Relaxed structures from a DFT study of a free-standing (111) film of 3 cation layers cut from polar orthorhombic (Pca21) HfO2; polar axis c, with 4 H2O taken up on each face per 45 Å² cell

They can include metastable forms, forms that only their symmetry keeps from distorting, and reference structures, such as a clean host or a free molecule. Many lattices were held, and may come from another functional. Learned potentials proposed many of the starting structures, and made any amorphous part.

A film (16 H, 12 Hf and 32 O atoms), relaxed in r2SCAN+rVV10:
60
Lattice="7.1084 0 0 3.5377 6.319 0 0 0 26.3" pbc="T T F"
H 3.73 5.004 6.977
H 6.284 2.032 7.369
H 4.801 2.548 7.462
H 2.313 3.27 7.492
O 5.384 1.772 7.603
O 3.755 4.243 7.567
H 7.859 3.46 7.688
H 5.72 4.304 7.715
O 8.592 2.799 7.763
O 6.576 4.638 8.021
H 8.464 5.833 7.954
H 5.273 6.088 8.235
O 1.04 0.146 8.805
O 8.742 5.754 8.873
O 3.619 2.533 9.364
Hf 3.486 4.694 9.654
Hf 1.821 1.756 9.913
O 6.91 2.475 9.88
Hf 5.221 1.366 9.98
Hf 7.121 4.572 10.056
O 3.367 0.256 10.542
O 8.97 3.79 10.599
O 5.151 4.41 10.681
O 10.016 6.311 10.959
O 1.609 1.492 11.901
O 4.684 1.974 11.855
O 7.169 4.552 12.2
Hf 3.441 0.452 12.738
Hf 5.345 3.673 12.803
O 3.369 4.403 12.839
Hf 7.096 0.209 12.95
Hf 8.761 3.368 12.978
O 6.882 2.236 13.428
O 5.373 5.724 13.527
O 8.69 6.314 13.663
O 2.879 2.003 14.029
O 5.16 3.423 14.822
O 8.085 3.98 14.803
O 7.214 0.299 15.141
Hf 6.909 2.385 15.576
Hf 8.854 5.681 15.818
O 3.275 0.069 15.87
Hf 5.121 5.272 15.862
Hf 3.514 2.247 16.004
O 3.259 4.29 16.163
O 5.327 1.387 16.386
O 1.517 2.101 16.734
O 6.268 3.841 17.013
H 1.365 1.285 17.307
H 6.996 4.279 17.518
O 4.705 6.091 17.739
O 8.472 5.145 17.787
H 9.031 4.412 18.073
O 3.75 2.576 18.23
H 3.896 5.824 18.187
H 4.669 2.856 18.361
H 3.62 1.69 18.756
H 2.501 0.061 18.907
H 7.55 6.071 18.89
O 3.346 0.338 19.323

A film (16 H, 12 Hf and 32 O atoms), relaxed in r2SCAN+rVV10:
60
Lattice="7.1084 0 0 3.5377 6.319 0 0 0 27.3" pbc="T T F"
H 3.727 5.004 7.001
H 6.281 2.038 7.402
H 4.798 2.556 7.489
H 2.31 3.275 7.518
O 5.379 1.781 7.635
O 3.751 4.246 7.593
H 7.855 3.468 7.716
H 5.719 4.308 7.739
O 8.588 2.806 7.793
O 6.574 4.646 8.047
H 8.457 5.847 7.983
H 5.275 6.092 8.258
O 1.042 0.148 8.829
O 8.735 5.765 8.902
O 3.61 2.536 9.394
Hf 3.481 4.699 9.678
Hf 1.813 1.761 9.938
O 6.906 2.48 9.902
Hf 5.215 1.376 10.013
Hf 7.111 4.579 10.084
O 3.363 0.26 10.582
O 8.963 3.801 10.624
O 5.144 4.406 10.706
O 10.021 6.318 10.981
O 1.601 1.514 11.925
O 4.691 1.978 11.891
O 7.162 4.548 12.232
Hf 3.439 0.454 12.775
Hf 5.331 3.686 12.848
O 3.357 4.407 12.865
Hf 7.093 0.216 12.966
Hf 8.751 3.376 12.987
O 6.874 2.238 13.474
O 5.355 5.739 13.499
O 8.694 6.305 13.694
O 2.887 2.023 14.04
O 8.114 3.964 14.842
O 5.151 3.46 14.875
O 7.222 0.274 15.181
Hf 6.921 2.38 15.607
O 3.272 0.065 15.794
Hf 8.863 5.674 15.828
Hf 3.499 2.247 15.997
Hf 5.121 5.282 15.975
O 3.235 4.281 16.313
O 5.317 1.393 16.37
O 1.527 2.085 16.772
O 6.302 3.808 17.064
H 1.418 1.286 17.384
H 7.013 4.249 17.582
O 8.349 5.371 17.841
O 4.832 6.102 17.802
H 7.798 6.089 18.176
O 3.859 2.275 18.26
H 4.818 2.41 18.29
H 4.29 5.681 18.485
H 3.464 3.066 18.732
H 9.385 4.844 18.811
O 3.036 4.486 19.396
H 2.712 4.488 20.299

A film (16 H, 12 Hf and 32 O atoms), relaxed in r2SCAN+rVV10:
60
Lattice="7.1084 0 0 3.5377 6.319 0 0 0 27.3" pbc="T T F"
H 3.733 5 7.018
H 6.283 2.037 7.417
H 4.801 2.56 7.507
H 2.313 3.271 7.537
O 3.757 4.243 7.612
O 5.381 1.782 7.653
H 7.859 3.465 7.736
O 8.591 2.802 7.811
H 5.724 4.309 7.759
H 8.459 5.838 7.999
O 6.58 4.645 8.066
H 5.276 6.094 8.276
O 1.043 0.149 8.848
O 8.741 5.762 8.917
O 3.615 2.536 9.415
Hf 3.484 4.697 9.697
O 6.908 2.479 9.924
Hf 5.22 1.371 10.022
Hf 1.816 1.76 9.96
Hf 7.115 4.579 10.103
O 3.369 0.261 10.597
O 8.965 3.798 10.644
O 5.148 4.411 10.723
O 10.023 6.317 10.998
O 1.608 1.502 11.946
O 4.702 1.969 11.905
O 7.16 4.552 12.251
Hf 3.441 0.461 12.795
Hf 5.342 3.669 12.856
O 3.367 4.41 12.881
Hf 7.089 0.222 12.984
Hf 8.754 3.378 13.02
O 6.895 2.234 13.506
O 5.36 5.738 13.564
O 8.695 6.313 13.705
O 2.897 2.026 14.061
O 5.164 3.462 14.863
O 8.111 3.99 14.852
O 7.202 0.26 15.202
Hf 6.956 2.376 15.675
O 3.273 0.047 15.828
Hf 5.126 5.258 15.848
Hf 8.855 5.693 15.846
Hf 3.415 2.245 16.06
O 5.299 1.405 16.397
O 3.261 4.314 16.351
O 1.516 2.053 16.748
O 6.262 3.84 17.081
H 6.968 4.293 17.593
H 1.344 0.798 17.672
O 8.347 5.377 17.875
O 4.921 6.119 17.859
H 4.859 2.569 18.241
H 7.819 6.117 18.199
O 3.909 2.377 18.316
H 4.252 5.777 18.493
H 3.525 3.182 18.748
H 9.418 4.988 18.797
O 3.145 4.732 19.358
H 2.91 4.843 20.282
